Relaxed structures from a DFT study of CH3C(C)CH2 adsorbed on Al-terminated γ-TiAl(110)

They can include metastable forms and reference structures, such as a clean host or a free molecule. Learned potentials proposed many of the starting structures, and made any amorphous part.

A slab (Al48C4H5Ti36), relaxed in rev-vdW-DF2 with the first 48 atoms held:
93
Lattice="12.1905 0 0 -4.0635 11.2331 0 0 0 25" pbc="T T F"
Al 0 1.404 6
Al 4.064 1.404 6
Al 8.127 1.404 6
Al 0 4.212 6
Al 4.064 4.212 6
Al 8.127 4.212 6
Al 0 7.021 6
Al 4.064 7.021 6
Al 8.127 7.021 6
Al 0 9.829 6
Al 4.064 9.829 6
Al 8.127 9.829 6
Ti 2.032 0 7.404
Ti 6.095 0 7.404
Ti 10.159 0 7.404
Ti 2.032 2.808 7.404
Ti 6.095 2.808 7.404
Ti 10.159 2.808 7.404
Ti -2.032 5.617 7.404
Ti 2.032 5.617 7.404
Ti 6.095 5.617 7.404
Ti -2.032 8.425 7.404
Ti 2.032 8.425 7.404
Ti 6.095 8.425 7.404
Al 0 1.404 8.808
Al 4.064 1.404 8.808
Al 8.127 1.404 8.808
Al 0 4.212 8.808
Al 4.064 4.212 8.808
Al 8.127 4.212 8.808
Al 0 7.021 8.808
Al 4.064 7.021 8.808
Al 8.127 7.021 8.808
Al 0 9.829 8.808
Al 4.064 9.829 8.808
Al 8.127 9.829 8.808
Ti 2.032 0 10.212
Ti 6.095 0 10.212
Ti 10.159 0 10.212
Ti 2.032 2.808 10.212
Ti 6.095 2.808 10.212
Ti 10.159 2.808 10.212
Ti -2.032 5.617 10.212
Ti 2.032 5.617 10.212
Ti 6.095 5.617 10.212
Ti -2.032 8.425 10.212
Ti 2.032 8.425 10.212
Ti 6.095 8.425 10.212
Al 0.001 1.392 11.634
Al 4.064 1.403 11.628
Al 8.122 1.399 11.627
Al -0.004 4.202 11.637
Al 4.066 4.205 11.625
Al 8.128 4.231 11.626
Al -0.003 7.012 11.619
Al 4.061 7.025 11.625
Al 8.138 7.043 11.644
Al 0.004 9.829 11.632
Al 4.057 9.83 11.636
Al 8.133 9.83 11.661
Ti 6.122 2.817 13.014
Ti 10.113 2.811 13.034
Ti 2.058 5.59 13.022
Ti 6.08 5.641 13.029
Ti 2.016 8.411 13.022
Ti 10.133 0.002 13.067
Ti 2.044 2.774 13.05
Ti -2.041 5.646 13.056
Ti 6.062 8.432 13.079
Ti -1.996 11.201 13.146
Ti 2.005 11.231 13.052
Ti -1.951 8.477 13.161
Al -0.06 1.437 14.324
Al 4.125 1.438 14.344
Al 0.003 4.194 14.346
Al 0.054 6.947 14.317
Al 8.091 7.023 14.349
Al 8.1 1.403 14.356
Al 4.078 4.204 14.351
Al 8.115 4.233 14.358
Al 4.042 7.018 14.357
Al 4.003 9.828 14.375
Al 8.03 9.839 14.426
Al 0.212 9.828 14.666
C -2.107 9.806 14.84
C -1.697 10.111 16.154
H 0.783 0.303 16.636
C -0.427 9.568 16.608
H -0.404 8.47 16.658
C -2.404 11.051 17.09
H 2.352 0.605 17.433
H 0.018 10.028 17.498
H -2.723 10.496 17.989

A slab (Al48C4H5Ti36), relaxed in rev-vdW-DF2 with the first 48 atoms held:
93
Lattice="12.1905 0 0 -4.0635 11.2331 0 0 0 25" pbc="T T F"
Al 0 1.404 6
Al 4.064 1.404 6
Al 8.127 1.404 6
Al 0 4.212 6
Al 4.064 4.212 6
Al 8.127 4.212 6
Al 0 7.021 6
Al 4.064 7.021 6
Al 8.127 7.021 6
Al 0 9.829 6
Al 4.064 9.829 6
Al 8.127 9.829 6
Ti 2.032 0 7.404
Ti 6.095 0 7.404
Ti 10.159 0 7.404
Ti 2.032 2.808 7.404
Ti 6.095 2.808 7.404
Ti 10.159 2.808 7.404
Ti -2.032 5.617 7.404
Ti 2.032 5.617 7.404
Ti 6.095 5.617 7.404
Ti -2.032 8.425 7.404
Ti 2.032 8.425 7.404
Ti 6.095 8.425 7.404
Al 0 1.404 8.808
Al 4.064 1.404 8.808
Al 8.127 1.404 8.808
Al 0 4.212 8.808
Al 4.064 4.212 8.808
Al 8.127 4.212 8.808
Al 0 7.021 8.808
Al 4.064 7.021 8.808
Al 8.127 7.021 8.808
Al 0 9.829 8.808
Al 4.064 9.829 8.808
Al 8.127 9.829 8.808
Ti 2.032 0 10.212
Ti 6.095 0 10.212
Ti 10.159 0 10.212
Ti 2.032 2.808 10.212
Ti 6.095 2.808 10.212
Ti 10.159 2.808 10.212
Ti -2.032 5.617 10.212
Ti 2.032 5.617 10.212
Ti 6.095 5.617 10.212
Ti -2.032 8.425 10.212
Ti 2.032 8.425 10.212
Ti 6.095 8.425 10.212
Al -0.001 1.385 11.627
Al 4.061 1.412 11.625
Al 8.131 1.415 11.637
Al 0.005 4.217 11.626
Al 4.063 4.214 11.629
Al 8.126 4.225 11.635
Al 0.007 7.02 11.635
Al 4.06 7.02 11.632
Al 0.003 9.825 11.625
Al 4.067 9.838 11.619
Al 8.116 9.806 11.644
Al 8.121 7.019 11.661
Ti 6.07 0.027 13.022
Ti 2.005 2.8 13.014
Ti 10.204 2.806 13.034
Ti 2.047 8.438 13.021
Ti -2.016 11.209 13.029
Ti 6.083 2.843 13.051
Ti -2.005 5.614 13.066
Ti 2.057 5.618 13.051
Ti 6.06 5.649 13.149
Ti -1.996 8.418 13.079
Ti 6.103 11.203 13.057
Ti 6.014 8.372 13.161
Al 8.124 1.422 14.347
Al 4.002 4.178 14.345
Al 8.188 4.18 14.325
Al 8.164 9.826 14.348
Al 4.009 9.902 14.318
Al 0.011 1.383 14.358
Al 4.049 1.413 14.351
Al 0.027 4.213 14.356
Al 0.061 7.022 14.375
Al 8.227 7.012 14.424
Al 0.022 9.833 14.357
Al 3.847 7.021 14.668
C 6.174 7.045 14.841
C 5.77 6.74 16.154
H 7.388 5.359 16.649
C 4.487 7.265 16.606
H 4.463 8.363 16.674
C 6.5 5.828 17.099
H 5.828 5.029 17.454
H 4.049 6.793 17.492
H 6.808 6.401 17.991

A slab (Al48C4H5Ti36), relaxed in rev-vdW-DF2 with the first 48 atoms held:
93
Lattice="12.1905 0 0 -4.0635 11.2331 0 0 0 25" pbc="T T F"
Al 0 1.404 6
Al 4.064 1.404 6
Al 8.127 1.404 6
Al 0 4.212 6
Al 4.064 4.212 6
Al 8.127 4.212 6
Al 0 7.021 6
Al 4.064 7.021 6
Al 8.127 7.021 6
Al 0 9.829 6
Al 4.064 9.829 6
Al 8.127 9.829 6
Ti 2.032 0 7.404
Ti 6.095 0 7.404
Ti 10.159 0 7.404
Ti 2.032 2.808 7.404
Ti 6.095 2.808 7.404
Ti 10.159 2.808 7.404
Ti -2.032 5.617 7.404
Ti 2.032 5.617 7.404
Ti 6.095 5.617 7.404
Ti -2.032 8.425 7.404
Ti 2.032 8.425 7.404
Ti 6.095 8.425 7.404
Al 0 1.404 8.808
Al 4.064 1.404 8.808
Al 8.127 1.404 8.808
Al 0 4.212 8.808
Al 4.064 4.212 8.808
Al 8.127 4.212 8.808
Al 0 7.021 8.808
Al 4.064 7.021 8.808
Al 8.127 7.021 8.808
Al 0 9.829 8.808
Al 4.064 9.829 8.808
Al 8.127 9.829 8.808
Ti 2.032 0 10.212
Ti 6.095 0 10.212
Ti 10.159 0 10.212
Ti 2.032 2.808 10.212
Ti 6.095 2.808 10.212
Ti 10.159 2.808 10.212
Ti -2.032 5.617 10.212
Ti 2.032 5.617 10.212
Ti 6.095 5.617 10.212
Ti -2.032 8.425 10.212
Ti 2.032 8.425 10.212
Ti 6.095 8.425 10.212
Al -0.001 1.385 11.627
Al 4.061 1.412 11.625
Al 8.131 1.415 11.637
Al 0.005 4.218 11.626
Al 4.063 4.214 11.629
Al 8.126 4.225 11.635
Al 0.007 7.02 11.635
Al 4.06 7.02 11.632
Al 0.003 9.826 11.625
Al 4.067 9.838 11.619
Al 8.116 9.806 11.644
Al 8.121 7.02 11.662
Ti 6.07 0.028 13.022
Ti 2.005 2.8 13.014
Ti 10.204 2.806 13.034
Ti 2.046 8.439 13.02
Ti -2.016 11.209 13.029
Ti 6.083 2.844 13.051
Ti -2.005 5.615 13.067
Ti 2.057 5.619 13.05
Ti 6.06 5.65 13.149
Ti -1.996 8.418 13.079
Ti 6.103 11.204 13.057
Ti 6.014 8.373 13.161
Al 8.124 1.423 14.347
Al 4.001 4.179 14.344
Al 8.188 4.181 14.325
Al 8.164 9.827 14.348
Al 4.008 9.902 14.318
Al 0.011 1.384 14.358
Al 4.049 1.414 14.351
Al 0.027 4.213 14.356
Al 0.061 7.022 14.375
Al 8.227 7.012 14.424
Al 0.022 9.833 14.357
Al 3.845 7.023 14.668
C 6.173 7.046 14.842
C 5.768 6.74 16.155
C 4.486 7.266 16.606
H 7.404 5.385 16.66
H 4.462 8.365 16.674
C 6.49 5.817 17.095
H 5.827 4.987 17.394
H 4.046 6.795 17.492
H 6.75 6.363 18.017

A slab (Al48C4H5Ti36), relaxed in rev-vdW-DF2 with the first 48 atoms held:
93
Lattice="12.1905 0 0 -4.0635 11.2331 0 0 0 25" pbc="T T F"
Al 0 1.404 6
Al 4.064 1.404 6
Al 8.127 1.404 6
Al 0 4.212 6
Al 4.064 4.212 6
Al 8.127 4.212 6
Al 0 7.021 6
Al 4.064 7.021 6
Al 8.127 7.021 6
Al 0 9.829 6
Al 4.064 9.829 6
Al 8.127 9.829 6
Ti 2.032 0 7.404
Ti 6.095 0 7.404
Ti 10.159 0 7.404
Ti 2.032 2.808 7.404
Ti 6.095 2.808 7.404
Ti 10.159 2.808 7.404
Ti -2.032 5.617 7.404
Ti 2.032 5.617 7.404
Ti 6.095 5.617 7.404
Ti -2.032 8.425 7.404
Ti 2.032 8.425 7.404
Ti 6.095 8.425 7.404
Al 0 1.404 8.808
Al 4.064 1.404 8.808
Al 8.127 1.404 8.808
Al 0 4.212 8.808
Al 4.064 4.212 8.808
Al 8.127 4.212 8.808
Al 0 7.021 8.808
Al 4.064 7.021 8.808
Al 8.127 7.021 8.808
Al 0 9.829 8.808
Al 4.064 9.829 8.808
Al 8.127 9.829 8.808
Ti 2.032 0 10.212
Ti 6.095 0 10.212
Ti 10.159 0 10.212
Ti 2.032 2.808 10.212
Ti 6.095 2.808 10.212
Ti 10.159 2.808 10.212
Ti -2.032 5.617 10.212
Ti 2.032 5.617 10.212
Ti 6.095 5.617 10.212
Ti -2.032 8.425 10.212
Ti 2.032 8.425 10.212
Ti 6.095 8.425 10.212
Al 0.004 1.404 11.631
Al 4.057 1.405 11.636
Al 0.001 4.211 11.628
Al 4.058 4.206 11.627
Al 8.128 4.2 11.634
Al 0.003 7.013 11.625
Al 4.064 7.039 11.626
Al 8.123 7.01 11.637
Al -0.002 9.833 11.625
Al 8.124 9.82 11.618
Al 4.074 9.851 11.644
Al 8.133 1.405 11.661
Ti -2.019 5.583 13.05
Ti 2.059 5.624 13.014
Ti 6.049 5.618 13.034
Ti -2.005 8.398 13.022
Ti 2.017 8.449 13.029
Ti -2.048 11.219 13.023
Ti 6.063 0.008 13.079
Ti 2.005 2.805 13.053
Ti 6.071 2.81 13.068
Ti 10.194 2.775 13.144
Ti 6.085 8.453 13.056
Ti 10.238 0.051 13.16
Al 0.061 4.246 14.344
Al 8.067 4.246 14.324
Al 8.13 7.002 14.346
Al 4.028 9.831 14.349
Al 8.18 9.753 14.316
Al 4.004 1.402 14.375
Al 8.031 1.415 14.427
Al 4.037 4.211 14.356
Al 0.015 7.011 14.351
Al 4.051 7.04 14.359
Al -0.021 9.826 14.357
Al 0.208 1.402 14.665
C 10.084 1.382 14.838
C 10.497 1.684 16.153
H 11.78 0.03 16.645
C 11.759 1.129 16.611
H 8.938 3.139 16.627
C 9.803 2.637 17.085
H 10.508 3.411 17.432
H 0.015 1.579 17.504
H 9.468 2.089 17.983

A slab (Al48C4H5Ti36), relaxed in rev-vdW-DF2 with the first 48 atoms held:
93
Lattice="12.1905 0 0 -4.0635 11.2331 0 0 0 25" pbc="T T F"
Al 0 1.404 6
Al 4.064 1.404 6
Al 8.127 1.404 6
Al 0 4.212 6
Al 4.064 4.212 6
Al 8.127 4.212 6
Al 0 7.021 6
Al 4.064 7.021 6
Al 8.127 7.021 6
Al 0 9.829 6
Al 4.064 9.829 6
Al 8.127 9.829 6
Ti 2.032 0 7.404
Ti 6.095 0 7.404
Ti 10.159 0 7.404
Ti 2.032 2.808 7.404
Ti 6.095 2.808 7.404
Ti 10.159 2.808 7.404
Ti -2.032 5.617 7.404
Ti 2.032 5.617 7.404
Ti 6.095 5.617 7.404
Ti -2.032 8.425 7.404
Ti 2.032 8.425 7.404
Ti 6.095 8.425 7.404
Al 0 1.404 8.808
Al 4.064 1.404 8.808
Al 8.127 1.404 8.808
Al 0 4.212 8.808
Al 4.064 4.212 8.808
Al 8.127 4.212 8.808
Al 0 7.021 8.808
Al 4.064 7.021 8.808
Al 8.127 7.021 8.808
Al 0 9.829 8.808
Al 4.064 9.829 8.808
Al 8.127 9.829 8.808
Ti 2.032 0 10.212
Ti 6.095 0 10.212
Ti 10.159 0 10.212
Ti 2.032 2.808 10.212
Ti 6.095 2.808 10.212
Ti 10.159 2.808 10.212
Ti -2.032 5.617 10.212
Ti 2.032 5.617 10.212
Ti 6.095 5.617 10.212
Ti -2.032 8.425 10.212
Ti 2.032 8.425 10.212
Ti 6.095 8.425 10.212
Al -0.006 1.409 11.634
Al 4.07 1.409 11.627
Al 8.132 1.399 11.639
Al -0.007 4.212 11.63
Al 4.057 4.225 11.635
Al 8.136 4.212 11.633
Al 0.013 7.019 11.629
Al 4.054 7.021 11.645
Al 8.111 7.007 11.615
Al 0.013 9.842 11.62
Al 4.064 9.826 11.644
Al 8.129 9.83 11.652
Ti 2.041 0.026 13.003
Ti 2.046 2.823 13.036
Ti 6.081 2.814 13.037
Ti 10.152 2.81 13.046
Ti -2.028 8.404 12.952
Ti 6.09 8.418 13.044
Ti 2.038 11.227 13.05
Ti -1.993 5.643 13.086
Ti 1.978 5.627 13.066
Ti 6.096 5.608 13.059
Ti 2.014 8.43 13.09
Ti 6.12 11.22 13.085
Al 8.124 4.181 14.338
Al -0.026 9.853 14.336
Al 0.012 1.407 14.357
Al 4.052 1.404 14.36
Al 8.13 1.399 14.364
Al 0.009 4.186 14.369
Al 4.053 4.226 14.36
Al 4.061 7.014 14.363
Al 8.018 6.952 14.435
Al 4.081 9.822 14.376
Al -0.016 7.039 14.452
Al 8.128 9.83 14.598
C -2.131 7.378 14.707
C 9.426 7.569 15.98
C 8.911 8.963 16.292
H -2.414 9.62 16.539
H 9.938 5.632 16.831
C 9.686 6.653 17.156
H 8.237 8.959 17.166
H -1.654 7.045 17.747
H 8.822 6.609 17.837
